Relaxed surfaces of ReS4B2 (P-1)

Miller indices refer to the conventional cell with roughly a = 6.2 Å, b = 6.3 Å, c = 13.2 Å, alpha = 90.0°, beta = 90.0°, gamma = 119.5°. A slab's termination, or an adsorbate's site, needn't be the most stable one. Unless it was free, the lattice is the bulk crystal's, which may come from another functional.

A (001) slab (8 B, 4 Re and 16 S atoms), relaxed in r2SCAN+rVV10 with the first 12 atoms held:
28
Lattice="6.2346 0 0 3.0867 5.4706 0 0 0 24.5319" pbc="T T F"
B 3.853 1.403 9.78
B 6.973 1.402 9.778
B 5.399 4.133 9.772
B 8.514 4.134 9.774
S 2.29 2.316 10.597
S 5.409 2.313 10.595
S 3.837 5.044 10.586
S 6.949 5.046 10.589
S 5.436 0.395 13.742
S 2.225 0.631 13.914
S 3.881 3.155 14.109
S 6.864 3.316 14.266
S 2.297 0.479 7.266
S 5.414 0.48 7.268
S 3.839 3.214 7.264
S 6.958 3.213 7.262
B 3.85 1.391 8.084
B 6.968 1.391 8.082
B 5.394 4.124 8.078
B 8.51 4.125 8.08
Re 3.998 1.091 15.457
Re 6.753 1.231 15.496
Re 8.657 4.351 15.519
Re 5.176 4.491 15.558
S 2.311 2.265 16.746
S 5.294 2.428 16.905
S 6.95 4.951 17.102
S 3.739 5.189 17.277

A (012) slab (24 B, 12 Re and 48 S atoms), relaxed in r2SCAN+rVV10:
84
Lattice="6.2346 0 0 0.0121 17.0767 0 0 0 28.6028" pbc="T T F"
S 0.791 5.99 7.07
S 3.849 6.096 7.307
S 0.694 13.356 7.526
S 3.811 13.356 7.527
B 2.252 13.792 8.455
B 5.37 13.793 8.453
Re 5.638 6.264 8.847
Re 2.137 6.324 8.915
S 5.463 8.529 9.004
S 2.274 8.529 9.291
S 2.252 16.52 9.808
S 5.37 16.522 9.806
B 2.252 14.535 9.974
B 5.37 14.539 9.97
S 3.9 5.374 10.253
S 0.737 5.385 10.555
Re 4.035 7.668 10.652
Re 0.552 7.715 10.779
B 0.693 16.844 10.972
B 3.811 16.845 10.972
S 0.691 14.041 11.058
S 3.814 14.042 11.056
S 0.681 1.597 11.544
S 3.798 1.597 11.543
S 3.896 10.023 11.507
S 0.651 9.996 11.725
B 0.693 15.631 12.152
B 3.812 15.631 12.15
S 2.338 7.438 12.382
S 5.332 7.402 12.604
B 2.241 1.602 12.76
B 5.357 1.604 12.76
S 2.253 15.604 13.331
S 5.368 15.606 13.334
S 2.242 3.421 13.446
S 5.357 3.422 13.447
Re 2.439 9.714 13.35
Re 5.191 9.771 13.476
S 2.29 12.043 13.503
S 5.324 12.056 13.792
B 2.24 0.381 13.951
B 5.357 0.382 13.951
B 0.682 3.466 14.651
B 3.799 3.467 14.652
S 0.727 8.869 14.811
S 3.761 8.882 15.1
Re 0.86 11.153 15.127
S 0.682 0.425 15.156
S 3.797 0.427 15.157
S 0.683 5.318 15.269
S 3.798 5.32 15.272
Re 3.612 11.211 15.253
B 0.682 2.244 15.843
B 3.799 2.245 15.843
S 0.719 13.523 15.998
S 3.713 13.486 16.221
B 2.24 5.293 16.452
B 5.359 5.294 16.451
S 5.4 10.928 16.878
S 2.241 2.25 17.059
S 5.358 2.251 17.059
S 2.155 10.901 17.096
S 2.237 6.882 17.547
S 5.361 6.883 17.544
B 2.24 4.079 17.631
B 5.358 4.08 17.63
Re 5.5 13.21 17.824
Re 2.016 13.256 17.951
S 5.314 15.54 18.048
S 2.152 15.55 18.35
B 0.681 6.385 18.633
B 3.799 6.389 18.629
S 0.681 4.402 18.797
S 3.799 4.405 18.795
S 3.777 12.395 19.311
S 0.588 12.395 19.599
Re 3.915 14.601 19.688
Re 0.413 14.66 19.755
B 0.681 7.132 20.15
B 3.799 7.133 20.148
S 2.24 7.568 21.076
S 5.357 7.569 21.077
S 2.202 14.829 21.296
S 5.26 14.935 21.533

A (01-1) slab (24 B, 12 Re and 48 S atoms), relaxed in r2SCAN+rVV10 with the first 28 atoms held:
84
Lattice="6.2346 0 0 -3.0135 14.2703 0 0 0 27.8969" pbc="T T F"
S 3.954 0.089 12.304
B 0.812 4.761 12.365
B 3.927 4.759 12.365
S -2.311 14.152 12.391
S -0.75 7.428 12.487
S 2.372 7.432 12.487
S -2.225 10.906 12.801
S -0.752 3.655 12.888
S 2.363 3.652 12.89
Re -0.518 12.597 12.86
B 0.807 6.328 13.011
B 3.923 6.325 13.012
S 0.799 10.656 12.952
Re 2.236 12.507 12.975
B -0.763 3.708 14.885
B 2.353 3.706 14.885
Re -2.09 11.797 14.922
S -0.652 13.647 14.945
S 0.797 6.382 15.007
S 3.912 6.379 15.009
Re 0.664 11.706 15.037
S 2.372 13.398 15.096
S 0.788 2.602 15.41
S 3.91 2.606 15.41
B -0.767 5.275 15.532
B 2.348 5.273 15.532
S 2.457 10.152 15.506
S -0.794 9.944 15.593
S -0.749 9.269 6.26
S 2.369 9.269 6.261
S 0.847 2.292 6.81
B 0.81 8.479 6.915
B 3.927 8.478 6.914
S 3.904 2.104 6.973
S 0.94 13.386 7.577
S -2.224 13.115 7.731
Re 5.691 0.77 7.776
Re 2.189 0.735 7.857
S -0.749 6.07 8.049
S 2.368 6.072 8.049
B 0.81 7.266 8.09
B 3.927 7.265 8.089
Re 1.076 14.027 9.82
S 5.515 1.607 9.876
B -0.75 5.69 9.944
B 2.369 5.695 9.944
S 0.809 8.198 9.855
S 3.928 8.199 9.852
Re -2.407 13.938 9.924
S 2.331 1.353 10
S 0.813 4.609 10.405
S 3.923 4.604 10.405
S -0.621 12.377 10.395
S 2.375 12.162 10.468
B -0.75 7.247 10.593
B 2.37 7.25 10.593
B 0.79 2.783 17.304
B 3.91 2.787 17.304
S -2.228 12.142 17.429
S -0.763 5.43 17.492
S 2.347 5.425 17.492
S 0.768 11.927 17.502
S 0.829 8.681 17.897
S 2.351 1.836 18.042
S 5.466 1.835 18.045
B 0.791 4.339 17.953
B 3.91 4.343 17.953
S 3.88 8.427 18.021
Re 2.553 10.366 17.972
Re -0.93 10.277 18.077
B 2.35 2.768 19.807
B 5.467 2.768 19.808
S 0.792 3.962 19.848
S 3.909 3.963 19.848
Re 0.971 9.299 20.039
Re 3.703 9.264 20.121
S 2.37 11.189 20.166
S -0.793 10.918 20.32
S -0.744 7.93 20.924
B 2.35 1.554 20.982
B 5.467 1.555 20.983
S 2.313 7.742 21.087
S 0.791 0.765 21.636
S 3.909 0.765 21.637
